Relaxed point defects in NaMgSiTeSe2 (C2/m)

Each is one defect in a periodic cell, named by the atoms that it adds and removes. Nearby atoms may have rearranged, and its site needn't be the most stable one. Unless it was free, the lattice is the bulk crystal's, which may come from another functional.

One interstitial Se atom (Mg8Na8Se17Si8Te8, charge +3, atomic moments summing to 0.6 μB), loosely relaxed in r2SCAN:
49
Lattice="-5.4668 -5.8176 7.4617 -5.4668 5.8176 7.4617 -8.2674 -5.8176 -7.9295" pbc="T T T"
Si -8.312 -5.923 -6.989
Na -9.288 -3.653 -4.145
Te -7.903 -5.865 -2.117
Se -11.395 -7.797 -1.902
Se -11.367 -4.015 -1.857
Se -8.126 -1.965 -1.908
Si -10.251 -5.927 -1.293
Mg -13.687 -7.814 -0.443
Mg -10.341 -2.003 -0.382
Mg -13.545 -4.151 -0.196
Mg -6.864 -3.776 -0.242
Mg -3.584 -2.023 -0.099
Si -6.916 0.017 0.891
Se -12.663 -9.827 1.033
Si -10.248 -5.765 1.016
Se -12.634 -1.975 1.081
Se -5.845 -1.92 1.441
Se -9.129 -3.844 1.495
Te -9.346 0.075 1.594
Te -12.575 -5.953 1.83
Te -2.395 -0.038 1.758
Se -8.84 -7.408 1.943
Na -14.751 -2.248 3.319
Na -11.379 -8.428 3.492
Na -11.387 -3.336 3.501
Na -7.883 1.931 3.549
Se -7.88 -5.812 3.554
Na -4.379 -3.343 3.595
Na -7.874 -2.075 3.552
Te -16.928 -5.963 4.804
Te -10.216 -5.779 5.476
Te -6.414 0.081 5.505
Se -13.602 -3.836 5.597
Se -6.628 -3.843 5.614
Se -9.907 -1.924 5.66
Se -9.977 1.929 5.675
Si -12.61 -5.812 6.085
Si -8.846 0.02 6.208
Mg -15.954 -4.158 6.832
Mg -12.178 -2.035 7.184
Mg -8.894 -3.765 7.357
Si -8.62 0.014 8.476
Se -11.262 -3.883 8.882
Se -7.63 -1.95 9.018
Se -7.635 1.996 8.957
Te -11.013 0.021 9.088
Na -9.863 -2.614 11.081
Se -12.4 -1.59 12.635
Si -10.983 0.051 13.555

One interstitial Se atom (Mg8Na8Se17Si8Te8, charge -1, atomic moments summing to 0.6 μB), relaxed in r2SCAN:
49
Lattice="-5.4668 -5.8176 7.4617 -5.4668 5.8176 7.4617 -8.2674 -5.8176 -7.9295" pbc="T T T"
Si -8.219 -5.822 -6.772
Na -9.236 -3.515 -4.139
Te -7.936 -5.802 -2.291
Se -11.41 -7.704 -2.083
Se -11.404 -3.914 -2.07
Se -7.865 -1.894 -2.017
Si -10.284 -5.812 -1.374
Mg -13.677 -7.785 -0.524
Mg -13.672 -3.842 -0.511
Mg -10.331 -1.952 -0.513
Mg -6.872 -3.772 -0.278
Mg -3.423 -2.133 0.044
Si -10.136 -5.835 0.963
Se -9.189 -3.658 1.022
Si -6.905 0.01 1.025
Se -12.587 -9.703 1.145
Se -12.581 -1.93 1.176
Te -12.653 -5.823 1.421
Se -5.795 -1.94 1.523
Te -9.28 0.002 1.714
Te -2.301 0.011 1.991
Na -11.277 -8.16 3.29
Se -9.345 -6.009 3.322
Na -11.226 -3.618 3.309
Na -14.695 -2.284 3.327
Na -8.009 2.77 3.445
Na -7.958 -2.719 3.475
Na -4.464 -3.404 3.687
Te -16.905 -5.837 5
Se -13.339 -3.935 5.412
Te -6.587 -0.004 5.371
Se -10.011 -1.94 5.683
Se -10.024 1.954 5.685
Se -6.589 -3.864 5.826
Se -6.596 3.863 5.832
Te -9.886 -5.771 6.018
Si -12.383 -5.813 6.196
Si -8.93 0.012 6.185
Mg -15.824 -3.892 6.9
Mg -12.319 -2.04 7.137
Mg -8.884 -3.645 7.537
Se -14.625 -2.193 8.377
Si -8.875 0.015 8.487
Se -11.275 -3.854 8.988
Se -7.735 -1.876 9.077
Se -7.739 1.911 9.062
Te -11.246 0.011 9.275
Na -9.956 -2.416 11.164
Si -11.007 -0.003 13.798

One interstitial Se atom (Mg8Na8Se17Si8Te8, charge -3, atomic moments summing to 0.5 μB), loosely relaxed in r2SCAN:
49
Lattice="-5.4668 -5.8176 7.4617 -5.4668 5.8176 7.4617 -8.2674 -5.8176 -7.9295" pbc="T T T"
Si -8.25 -5.822 -7.057
Na -9.187 -3.573 -4.16
Te -7.913 -5.817 -2.253
Se -11.421 -7.671 -2.113
Se -11.412 -3.957 -2.096
Se -7.803 -1.891 -2.027
Si -10.255 -5.819 -1.364
Mg -10.411 -1.9 -0.619
Mg -13.697 -7.772 -0.481
Mg -13.691 -3.864 -0.479
Mg -6.916 -3.724 -0.204
Mg -3.433 -2.126 0.071
Se -9.281 -3.484 0.928
Si -9.995 -5.832 0.963
Se -12.61 -9.744 1.057
Se -12.606 -1.894 1.064
Si -6.933 0.002 1.084
Te -12.559 -5.824 1.446
Se -5.794 -1.939 1.591
Te -9.272 -0.002 1.85
Te -2.255 0.002 1.929
Se -8.997 -5.852 3.023
Na -14.641 -2.239 3.305
Na -11.121 -7.925 3.362
Na -11.1 -3.755 3.366
Na -8.015 2.722 3.435
Na -7.998 -2.686 3.457
Na -4.533 -3.488 3.755
Te -16.735 -5.83 4.946
Se -13.263 -3.931 5.412
Te -6.622 -0.004 5.465
Se -10.075 -1.928 5.751
Se -10.078 1.93 5.753
Se -6.668 -3.678 5.876
Se -6.676 3.668 5.873
Te -9.899 -5.813 6.022
Si -12.344 -5.816 6.252
Si -8.967 0.002 6.268
Mg -15.903 -3.916 6.808
Mg -12.382 -2.098 7.241
Mg -8.903 -3.687 7.538
Se -14.749 -2.36 8.355
Si -8.899 0.004 8.568
Se -11.266 -3.871 9.055
Se -7.769 -1.898 9.137
Se -7.764 1.903 9.135
Te -11.299 -0.003 9.329
Na -10.004 -2.348 11.232
Si -11.099 -0.005 13.465

Na in place of one Si atom (Mg8Na9Se16Si7Te8, charge +1), relaxed in r2SCAN:
48
Lattice="-5.4668 -5.8176 7.4617 -5.4668 5.8176 7.4617 -8.2674 -5.8176 -7.9295" pbc="T T T"
Na -9.252 -3.345 -4.246
Te -7.934 -5.829 -2.453
Se -11.438 -7.734 -2.237
Se -11.439 -3.909 -2.236
Se -8.106 -1.912 -1.876
Si -10.326 -5.821 -1.715
Mg -6.838 -3.762 -0.294
Mg -10.395 -2.256 -0.284
Mg -3.494 -2.064 -0.132
Si -10.122 -5.815 0.594
Si -6.855 0.001 0.974
Se -12.546 -8.724 1.24
Se -9.055 -3.942 1.249
Se -12.545 -2.898 1.242
Se -9.05 -7.682 1.26
Te -12.56 -5.812 1.462
Se -5.735 -1.929 1.463
Te -1.823 0.002 1.454
Na -12.469 -0.004 1.83
Te -9.219 0.013 1.823
Na -14.716 -2.494 3.221
Na -7.912 -2.37 3.491
Na -7.905 2.378 3.492
Na -11.23 -8.011 3.597
Na -11.238 -3.626 3.594
Na -4.488 -3.646 3.654
Te -6.634 -0.003 5.304
Te -10.079 -5.822 5.409
Se -13.568 -3.902 5.591
Se -10.07 -1.939 5.61
Se -10.071 1.935 5.611
Se -6.705 -3.917 5.717
Se -6.7 3.902 5.728
Te -17.238 -5.815 5.949
Si -9.003 -0.002 6.13
Si -12.485 -5.818 6.157
Si -5.999 -5.822 6.749
Mg -15.855 -3.559 7.19
Mg -12.299 -2.057 7.177
Mg -5.629 -1.993 7.168
Mg -5.623 1.978 7.178
Mg -8.962 -3.759 7.326
Si -8.911 -0.004 8.413
Se -11.19 -3.893 8.929
Se -7.805 -1.906 8.955
Se -7.806 1.898 8.958
Te -11.269 0.003 9.175
Na -9.95 -2.156 11.135

Na in place of one Si atom (Mg8Na9Se16Si7Te8, charge -1), relaxed in r2SCAN:
48
Lattice="-5.4668 -5.8176 7.4617 -5.4668 5.8176 7.4617 -8.2674 -5.8176 -7.9295" pbc="T T T"
Na -9.372 -3.602 -4.363
Se -11.451 -7.732 -2.222
Te -8.004 -5.829 -2.211
Se -11.452 -3.898 -2.143
Se -8.087 -1.937 -1.942
Si -10.423 -5.825 -1.591
Mg -13.742 -3.687 -0.425
Mg -6.898 -3.757 -0.288
Mg -10.444 -2.082 -0.266
Mg -3.402 -2.028 -0.226
Si -10.304 -5.852 0.7
Si -6.746 -0.005 0.841
Se -12.775 -9.738 0.867
Se -9.232 -7.797 1.24
Se -12.571 -2.073 1.227
Se -9.161 -3.956 1.262
Te -12.694 -5.905 1.436
Se -5.69 -1.947 1.374
Te -2.137 -0.004 1.434
Te -9.08 -0.013 1.673
Na -11.819 0.053 2.774
Na -14.743 -2.254 3.119
Na -11.436 -8.034 3.313
Na -11.418 -3.648 3.282
Na -7.872 -2.386 3.534
Na -7.837 2.511 3.604
Na -4.488 -3.739 3.727
Te -10.062 -5.829 5.184
Te -6.619 0.049 5.349
Te -17.102 -5.853 5.469
Se -13.527 -3.907 5.51
Se -10.109 1.914 5.545
Se -10.099 -1.927 5.557
Se -6.617 -3.875 5.826
Se -6.542 3.989 5.945
Si -12.422 -5.836 6.016
Si -8.991 -0.004 6.111
Mg -15.894 -3.772 7.037
Si -5.678 -5.607 7.143
Mg -12.363 -2.09 7.181
Mg -8.894 -3.78 7.251
Mg -5.521 -1.978 7.334
Si -8.936 0 8.407
Se -11.152 -3.882 8.844
Se -7.845 -1.898 8.977
Se -7.871 1.907 8.998
Te -11.319 -0.009 9.154
Na -9.966 -2.108 11.229

Na in place of one Si atom (Mg8Na9Se16Si7Te8, charge -3), loosely relaxed in r2SCAN:
48
Lattice="-5.4668 -5.8176 7.4617 -5.4668 5.8176 7.4617 -8.2674 -5.8176 -7.9295" pbc="T T T"
Na -7.879 -5.818 -5.28
Na -9.338 -3.219 -4.28
Te -7.927 -5.82 -2.275
Se -11.397 -7.734 -2.191
Se -11.401 -3.905 -2.188
Se -7.997 -1.937 -1.945
Si -10.352 -5.819 -1.616
Mg -10.418 -2.004 -0.398
Mg -6.858 -3.763 -0.292
Mg -3.311 -1.928 -0.094
Si -10.269 -5.816 0.683
Si -6.836 0.001 0.89
Se -12.531 -9.437 1.063
Se -12.525 -2.199 1.078
Se -9.12 -7.721 1.214
Se -9.119 -3.911 1.213
Se -5.775 -1.959 1.393
Te -12.633 -5.815 1.473
Te -9.19 0.006 1.704
Te -2.485 0.002 1.836
Na -14.789 -2.615 3.195
Na -11.308 -8.125 3.284
Na -11.315 -3.517 3.288
Na -7.846 -2.438 3.597
Na -7.848 2.441 3.595
Na -4.515 -3.699 3.771
Te -16.857 -5.817 5.199
Te -10.024 -5.827 5.223
Te -6.592 -0.005 5.359
Se -13.458 -3.884 5.525
Se -10.05 -1.949 5.631
Se -10.049 1.947 5.63
Se -6.602 -3.893 5.839
Se -6.603 3.885 5.849
Si -12.377 -5.822 6.051
Si -8.968 -0.001 6.134
Si -5.529 -5.814 7.116
Mg -15.882 -3.812 7.061
Mg -12.322 -2.056 7.176
Mg -8.779 -3.892 7.362
Mg -5.477 -2.067 7.36
Mg -5.473 2.069 7.373
Si -8.901 -0.001 8.422
Se -11.236 -3.86 8.857
Se -7.824 -1.901 8.979
Se -7.825 1.899 8.985
Te -11.281 0.003 9.17
Na -9.984 -2.113 11.247

Na in place of one Si atom (Mg8Na9Se16Si7Te8, charge -2, atomic moments summing to 0.5 μB), loosely relaxed in r2SCAN:
48
Lattice="-5.4668 -5.8176 7.4617 -5.4668 5.8176 7.4617 -8.2674 -5.8176 -7.9295" pbc="T T T"
Na -9.368 -3.626 -4.38
Se -11.463 -7.732 -2.177
Te -8.011 -5.824 -2.21
Se -11.46 -3.899 -2.172
Se -8.043 -1.935 -1.973
Si -10.434 -5.817 -1.594
Mg -10.446 -2.02 -0.382
Mg -6.898 -3.742 -0.297
Mg -3.369 -1.997 -0.204
Si -10.311 -5.821 0.695
Si -6.74 -0.009 0.82
Se -12.671 -9.669 1.048
Se -12.65 -1.959 1.073
Se -9.211 -7.752 1.233
Se -9.202 -3.895 1.23
Te -12.705 -5.817 1.426
Se -5.706 -1.96 1.361
Te -9.073 -0.003 1.647
Te -2.277 0 1.557
Na -11.769 0.019 2.824
Na -14.818 -2.179 3.078
Na -11.457 -8.046 3.241
Na -11.45 -3.58 3.24
Na -7.834 -2.473 3.61
Na -7.834 2.477 3.621
Na -4.497 -3.766 3.79
Te -10.048 -5.826 5.151
Te -16.971 -5.822 5.351
Te -6.626 -0.013 5.352
Se -13.506 -3.884 5.493
Se -10.119 1.907 5.542
Se -10.113 -1.927 5.559
Se -6.581 -3.921 5.898
Se -6.582 3.915 5.899
Si -12.402 -5.819 5.989
Si -8.997 -0.005 6.109
Mg -15.918 -3.794 7.064
Mg -12.363 -2.087 7.175
Si -5.577 -5.794 7.312
Mg -8.838 -3.823 7.263
Mg -5.521 -2.07 7.404
Mg -5.51 2.091 7.421
Si -8.942 -0.001 8.406
Se -11.173 -3.877 8.829
Se -7.868 -1.9 8.994
Se -7.871 1.901 8.995
Te -11.333 -0.001 9.151
Na -9.981 -2.064 11.261

Na in place of one Te atom (Mg8Na9Se16Si8Te7, charge +1), loosely relaxed in r2SCAN:
48
Lattice="-5.4668 -5.8176 7.4617 -5.4668 5.8176 7.4617 -8.2674 -5.8176 -7.9295" pbc="T T T"
Si -8.103 -5.817 -6.766
Na -9.211 -3.403 -4.187
Te -7.937 -5.825 -2.279
Se -11.474 -7.696 -2.166
Se -11.472 -3.94 -2.171
Se -7.967 -1.925 -1.851
Si -10.329 -5.818 -1.589
Mg -10.334 -2.2 -0.6
Mg -6.794 -3.754 -0.235
Mg -3.433 -1.961 -0.108
Si -10.251 -5.817 0.711
Se -12.36 -9.752 1.231
Se -12.375 -1.894 1.222
Si -7.088 0.006 1.238
Se -9.173 -7.769 1.269
Se -9.168 -3.867 1.266
Se -5.697 -1.917 1.418
Te -12.652 -5.81 1.451
Te -2.181 0.009 1.984
Na -10.909 -0.005 3.12
Na -14.676 -2.404 3.273
Na -11.301 -7.87 3.47
Na -11.299 -3.757 3.468
Na -7.716 -2.45 3.515
Na -7.714 2.454 3.51
Na -4.436 -3.506 3.557
Te -16.79 -5.822 5.083
Te -6.531 0.004 5.319
Te -10.039 -5.814 5.492
Se -9.999 -1.902 5.49
Se -10.007 1.911 5.5
Se -13.441 -3.891 5.605
Se -6.538 -3.892 5.82
Se -6.54 3.904 5.82
Si -8.89 0.006 6.083
Si -12.424 -5.813 6.382
Mg -15.804 -3.623 6.864
Mg -12.267 -2.059 7.218
Mg -8.897 -3.849 7.354
Mg -5.447 -1.972 7.391
Mg -5.448 1.99 7.395
Si -8.821 0.004 8.376
Se -11.166 -3.885 8.87
Se -7.737 -1.929 8.923
Se -7.742 1.941 8.923
Te -11.193 0.002 9.154
Na -9.899 -2.305 11.023
Si -10.898 0.005 13.801

Na in place of one Te atom (Mg8Na9Se16Si8Te7, charge +3), loosely relaxed in r2SCAN:
48
Lattice="-5.4668 -5.8176 7.4617 -5.4668 5.8176 7.4617 -8.2674 -5.8176 -7.9295" pbc="T T T"
Si -8.146 -5.818 -6.746
Na -9.276 -3.49 -4.209
Se -11.523 -7.679 -2.158
Te -7.994 -5.821 -2.231
Se -11.523 -3.955 -2.162
Se -8.07 -1.982 -1.898
Si -10.387 -5.816 -1.547
Mg -10.466 -2.235 -0.557
Mg -6.824 -3.839 -0.268
Mg -3.282 -2.122 -0.072
Si -5.964 0.006 0.493
Si -10.255 -5.816 0.749
Se -12.435 -9.748 1.276
Se -9.166 -7.783 1.265
Se -9.163 -3.849 1.264
Se -12.448 -1.899 1.271
Se -5.631 -1.988 1.418
Te -12.628 -5.813 1.519
Te -2.256 0.008 1.919
Na -11.141 -0.001 3.245
Na -14.746 -2.325 3.25
Na -11.354 -7.965 3.446
Na -11.349 -3.675 3.447
Na -4.342 -3.602 3.645
Na -7.734 -2.589 3.572
Na -7.735 2.597 3.567
Te -16.788 -5.819 5.161
Te -6.592 0.004 5.249
Se -10.024 -1.912 5.531
Se -10.026 1.923 5.538
Te -10.078 -5.819 5.605
Se -13.54 -3.835 5.559
Se -6.516 -3.883 5.826
Se -6.519 3.893 5.822
Si -12.676 -5.816 6.096
Si -8.907 0.005 6.102
Mg -15.932 -3.585 6.907
Mg -12.293 -1.974 7.191
Mg -8.745 -3.684 7.391
Mg -5.461 -1.916 7.392
Mg -5.462 1.938 7.398
Si -8.817 0.003 8.399
Se -11.092 -3.815 8.869
Se -7.677 -1.88 8.982
Se -7.684 1.891 8.977
Te -11.19 0.005 9.209
Na -9.803 -2.206 11.109
Si -10.908 0.003 13.83

Na in place of one Te atom (Mg8Na9Se16Si8Te7, charge -1), relaxed in r2SCAN:
48
Lattice="-5.4668 -5.8176 7.4617 -5.4668 5.8176 7.4617 -8.2674 -5.8176 -7.9295" pbc="T T T"
Si -8.246 -5.828 -6.77
Na -9.224 -3.578 -4.131
Se -11.448 -7.65 -2.017
Te -7.975 -5.827 -2.046
Se -11.449 -4.008 -2.016
Se -7.951 -1.902 -1.981
Si -10.316 -5.829 -1.106
Mg -10.349 -2.101 -0.673
Mg -13.694 -7.794 -0.448
Mg -13.7 -3.862 -0.449
Mg -6.982 -3.679 -0.152
Mg -3.484 -2.034 -0.172
Se -12.515 -9.785 1.221
Se -12.528 -1.88 1.219
Si -7.082 0.002 1.244
Si -10.063 -5.835 1.261
Se -9.245 -3.27 1.278
Se -5.668 -1.915 1.382
Te -12.725 -5.831 1.469
Te -2.33 0.001 1.942
Na -10.365 -0.024 2.508
Na -14.691 -2.238 3.339
Na -11.275 -7.887 3.396
Na -11.271 -3.769 3.382
Na -7.72 -2.385 3.505
Na -7.725 2.36 3.495
Na -4.444 -3.409 3.592
Te -16.882 -5.835 5.022
Te -6.569 -0.008 5.37
Te -10.041 -5.825 5.477
Se -13.42 -3.931 5.466
Se -10.043 -1.901 5.498
Se -10.047 1.895 5.514
Se -6.564 -3.873 5.805
Se -6.571 3.857 5.802
Si -8.954 -0.004 6.112
Si -12.439 -5.821 6.343
Mg -15.815 -3.745 6.782
Mg -8.95 -3.793 7.284
Mg -12.451 -2.149 7.295
Si -8.91 -0.006 8.411
Se -14.715 -2.563 8.729
Se -11.134 -3.898 8.832
Se -7.816 -1.948 8.942
Se -7.815 1.935 8.947
Te -11.275 0.001 9.239
Na -9.915 -2.419 11.059
Si -10.99 -0.01 13.793

Na in place of one Te atom (Mg8Na9Se16Si8Te7, charge +2, atomic moments summing to 0.4 μB), relaxed in r2SCAN:
48
Lattice="-5.4668 -5.8176 7.4617 -5.4668 5.8176 7.4617 -8.2674 -5.8176 -7.9295" pbc="T T T"
Si -8.12 -5.816 -6.759
Na -9.224 -3.419 -4.201
Se -11.501 -7.692 -2.172
Te -7.977 -5.823 -2.25
Se -11.497 -3.941 -2.178
Se -7.984 -1.932 -1.834
Si -10.369 -5.817 -1.579
Mg -10.388 -2.217 -0.587
Mg -6.808 -3.799 -0.246
Mg -3.367 -1.988 -0.135
Si -10.261 -5.815 0.718
Si -6.702 0.005 1.083
Se -12.391 -9.747 1.246
Se -12.404 -1.894 1.246
Se -9.177 -7.773 1.257
Se -9.172 -3.86 1.258
Te -12.655 -5.811 1.454
Se -5.647 -1.967 1.476
Te -2.214 0.009 1.952
Na -11.091 0.003 3.219
Na -14.702 -2.396 3.268
Na -11.311 -7.884 3.453
Na -11.314 -3.747 3.452
Na -4.378 -3.578 3.61
Na -7.74 -2.577 3.56
Na -7.745 2.589 3.552
Te -16.765 -5.82 5.119
Te -6.579 0.002 5.237
Te -10.021 -5.818 5.462
Se -10.028 -1.908 5.507
Se -10.032 1.916 5.513
Se -13.454 -3.884 5.627
Se -6.512 -3.896 5.817
Se -6.516 3.903 5.816
Si -8.907 0.005 6.073
Si -12.427 -5.816 6.251
Mg -15.855 -3.602 6.873
Mg -12.278 -2.015 7.212
Mg -8.832 -3.821 7.324
Mg -5.454 -1.956 7.384
Mg -5.454 1.97 7.386
Si -8.821 0.004 8.365
Se -11.113 -3.839 8.929
Se -7.729 -1.922 8.916
Se -7.732 1.932 8.914
Te -11.194 0.005 9.165
Na -9.842 -2.232 11.074
Si -10.883 0.003 13.812

Na in place of one Se atom (Mg8Na9Se15Si8Te8, charge +1), relaxed in r2SCAN:
48
Lattice="-5.4668 -5.8176 7.4617 -5.4668 5.8176 7.4617 -8.2674 -5.8176 -7.9295" pbc="T T T"
Si -8.037 -5.522 -6.447
Na -9.395 -3.505 -4.173
Te -8.086 -5.822 -2.174
Se -11.518 -7.785 -2.046
Se -11.526 -3.887 -2.04
Se -8.002 -1.939 -1.966
Si -10.481 -5.828 -1.526
Mg -13.762 -3.712 -0.415
Mg -10.356 -2.033 -0.37
Mg -6.896 -3.774 -0.267
Mg -3.389 -1.927 -0.099
Si -10.322 -5.852 0.748
Si -6.742 0.016 0.827
Se -9.261 -7.815 1.242
Se -9.214 -3.931 1.279
Se -12.575 -1.916 1.286
Se -5.734 -1.94 1.393
Te -12.739 -5.947 1.478
Te -9.152 0.052 1.458
Te -2.313 0.029 1.928
Na -11.319 -3.689 3.314
Na -14.793 -2.319 3.25
Na -11.346 -8.012 3.386
Na -11.293 -0.146 3.445
Na -7.847 -2.391 3.526
Na -7.867 2.598 3.566
Na -4.476 -3.581 3.66
Te -16.871 -5.803 5.162
Te -9.937 -5.836 5.262
Te -6.647 0.12 5.269
Se -13.341 -3.872 5.421
Se -10.122 1.922 5.548
Se -10.061 -1.916 5.556
Se -6.576 -3.851 5.872
Se -6.53 3.998 5.926
Si -12.328 -5.842 6.003
Si -8.987 0.025 6.113
Mg -15.569 -3.799 6.843
Mg -12.322 -2.032 7.201
Mg -5.635 -1.751 7.211
Mg -8.858 -3.856 7.359
Si -8.896 0.022 8.407
Se -11.173 -3.86 8.849
Se -7.786 -1.895 8.941
Se -7.825 1.948 8.974
Te -11.271 0.007 9.187
Na -9.929 -2.235 11.146
Si -10.919 0.099 14.1

Na in place of one Se atom (Mg8Na9Se15Si8Te8, charge +3), relaxed in r2SCAN:
48
Lattice="-5.4668 -5.8176 7.4617 -5.4668 5.8176 7.4617 -8.2674 -5.8176 -7.9295" pbc="T T T"
Na -9.437 -3.334 -4.092
Te -8.091 -5.712 -2.237
Se -11.564 -3.838 -2.055
Se -11.511 -7.736 -2.049
Se -7.966 -1.865 -1.986
Si -10.473 -5.771 -1.554
Mg -10.286 -2.001 -0.458
Mg -13.734 -3.923 -0.41
Mg -6.952 -3.752 -0.256
Mg -3.642 -2.028 -0.109
Si -14.118 -0.616 0.366
Si -10.317 -5.803 0.721
Si -6.807 0.089 0.853
Se -9.198 -7.718 1.237
Se -9.269 -3.854 1.272
Se -12.564 -1.975 1.262
Se -5.865 -1.896 1.429
Te -9.258 0.134 1.392
Te -12.721 -6.005 1.487
Te -2.392 0.071 2.021
Na -14.811 -2.401 3.319
Na -11.274 -3.859 3.361
Na -11.226 -7.926 3.461
Na -7.923 -2.336 3.496
Na -11.29 -0.38 3.456
Na -7.948 2.49 3.508
Na -4.479 -3.341 3.575
Te -16.763 -5.704 5.009
Te -6.654 0.195 5.252
Te -9.891 -5.816 5.377
Se -13.264 -3.781 5.42
Se -10.046 -1.889 5.592
Se -10.16 1.931 5.573
Se -6.6 -3.724 5.797
Si -12.317 -5.773 6.033
Si -8.984 0.059 6.142
Se -6.518 4.091 6.161
Si -5.311 -5.476 6.33
Mg -15.463 -3.656 6.819
Mg -12.29 -1.926 7.238
Mg -5.639 -1.656 7.172
Mg -8.934 -3.772 7.356
Si -8.904 0.051 8.434
Se -11.205 -3.819 8.906
Se -7.779 -1.876 8.932
Se -7.814 1.998 8.923
Te -11.265 0.071 9.243
Na -9.941 -2.202 11.103

Na in place of one Se atom (Mg8Na9Se15Si8Te8, charge -1), relaxed in r2SCAN:
48
Lattice="-5.4668 -5.8176 7.4617 -5.4668 5.8176 7.4617 -8.2674 -5.8176 -7.9295" pbc="T T T"
Si -8.049 -5.57 -6.468
Na -9.338 -3.53 -4.207
Te -8.089 -5.778 -2.209
Se -11.529 -7.698 -2.095
Se -11.493 -3.819 -2.052
Se -7.995 -1.897 -1.826
Si -10.465 -5.757 -1.514
Mg -10.372 -1.92 -0.37
Mg -6.82 -3.738 -0.257
Mg -3.372 -1.985 -0.082
Si -10.266 -5.778 0.763
Se -9.152 -7.678 1.245
Te -9.766 0.368 1.18
Se -9.21 -3.837 1.306
Se -5.556 -2.136 1.342
Se -12.669 -2.008 1.267
Si -6.897 -0.028 1.419
Te -12.689 -5.978 1.468
Te -2.33 -0.039 1.919
Na -14.794 -2.357 3.265
Na -7.905 2.244 3.34
Na -11.315 -3.806 3.385
Na -7.723 -2.239 3.409
Na -11.251 -7.896 3.498
Na -11.316 -0.274 3.455
Na -4.509 -3.616 3.566
Te -16.957 -5.803 4.938
Te -6.539 0.116 5.304
Te -10.043 -5.828 5.515
Se -13.298 -3.878 5.514
Se -9.972 -1.916 5.461
Se -10.042 1.887 5.473
Se -6.593 -3.861 5.882
Se -6.576 3.983 5.871
Si -8.915 0.009 6.061
Si -12.404 -5.827 6.495
Mg -15.608 -3.643 6.72
Mg -12.257 -2.05 7.189
Mg -5.632 -1.793 7.229
Mg -8.889 -3.913 7.415
Mg -5.505 2.102 7.444
Si -8.858 -0.008 8.361
Se -11.131 -3.74 8.84
Se -7.755 -1.925 8.926
Se -7.717 1.848 8.967
Te -11.25 -0.008 9.068
Na -10.028 -2.237 11.071
Si -10.921 0.068 14.052

Na in place of one Se atom (Mg8Na9Se15Si8Te8, charge -3), loosely relaxed in r2SCAN:
48
Lattice="-5.4668 -5.8176 7.4617 -5.4668 5.8176 7.4617 -8.2674 -5.8176 -7.9295" pbc="T T T"
Si -8.111 -5.566 -6.558
Na -9.37 -3.732 -4.054
Te -7.638 -5.658 -2.148
Se -11.407 -3.751 -1.953
Si -10.325 -5.925 -1.892
Se -8.032 -1.83 -1.796
Se -11.744 -8.379 -1.647
Mg -13.705 -3.759 -0.485
Mg -6.836 -3.754 -0.192
Mg -10.458 -1.998 -0.242
Mg -3.335 -2.061 0.006
Si -10.177 -5.812 0.472
Na -11.758 -8.964 1.105
Se -9.208 -3.839 1.265
Se -12.824 -1.992 1.295
Te -9.986 0.312 1.334
Se -9.05 -7.553 1.406
Te -12.547 -5.934 1.446
Se -5.564 -2.102 1.409
Si -6.945 -0.032 1.427
Te -2.399 -0.018 1.863
Na -11.308 -3.586 3.342
Na -8.027 2.138 3.34
Na -7.845 -2.185 3.389
Na -14.866 -2.032 3.481
Na -4.501 -3.577 3.718
Na -11.212 -7.675 3.81
Te -17.082 -6.11 4.765
Te -6.488 0.068 5.357
Se -13.267 -3.863 5.52
Te -10.042 -5.758 5.624
Se -9.897 -1.904 5.596
Se -6.843 -4.054 5.699
Se -9.864 1.997 5.658
Se -6.657 3.884 5.886
Si -8.868 0.028 6.178
Mg -15.606 -4.415 6.331
Si -12.405 -5.81 6.518
Mg -5.82 -2.049 7.067
Mg -12.345 -1.934 7.228
Mg -8.959 -3.819 7.441
Si -8.783 -0.021 8.484
Se -11.223 -3.739 8.867
Se -7.686 -1.99 8.984
Se -7.618 1.808 9.112
Te -11.151 -0.039 9.235
Na -10.072 -2.618 11.184
Si -11.008 0.006 13.947

Na in place of one Se atom (Mg8Na9Se15Si8Te8, charge +2, atomic moments summing to 0.4 μB), relaxed in r2SCAN:
48
Lattice="-5.4668 -5.8176 7.4617 -5.4668 5.8176 7.4617 -8.2674 -5.8176 -7.9295" pbc="T T T"
Si -8.275 -5.817 -6.589
Na -9.445 -3.357 -4.114
Te -8.108 -5.761 -2.226
Se -11.528 -7.754 -2.057
Se -11.554 -3.844 -2.056
Se -7.976 -1.895 -1.973
Si -10.495 -5.786 -1.556
Mg -10.321 -2.01 -0.416
Mg -6.912 -3.753 -0.269
Mg -3.48 -1.991 -0.197
Si -10.329 -5.814 0.717
Si -6.768 0.06 0.835
Se -9.256 -7.764 1.226
Se -9.236 -3.887 1.26
Se -12.582 -1.943 1.302
Se -5.753 -1.893 1.396
Te -9.197 0.086 1.43
Te -12.742 -5.922 1.459
Te -2.385 0.061 2.033
Na -11.296 -3.734 3.331
Na -14.813 -2.389 3.279
Na -11.284 -7.9 3.42
Na -7.867 -2.399 3.505
Na -11.272 -0.228 3.471
Na -7.899 2.573 3.514
Na -4.495 -3.497 3.629
Te -16.873 -5.76 5.152
Te -6.656 0.137 5.226
Te -9.919 -5.799 5.303
Se -13.319 -3.825 5.411
Se -10.144 1.931 5.532
Se -10.063 -1.896 5.563
Se -6.597 -3.82 5.882
Se -6.564 3.994 5.864
Si -12.324 -5.795 6.014
Si -8.984 0.047 6.104
Mg -15.53 -3.728 6.819
Mg -12.325 -1.972 7.201
Mg -5.647 -1.687 7.184
Mg -8.911 -3.789 7.343
Mg -5.531 2.062 7.442
Si -8.908 0.054 8.396
Se -11.195 -3.822 8.861
Se -7.796 -1.867 8.929
Se -7.832 1.993 8.926
Te -11.282 0.052 9.18
Na -9.974 -2.194 11.118
Si -10.949 0.103 13.952
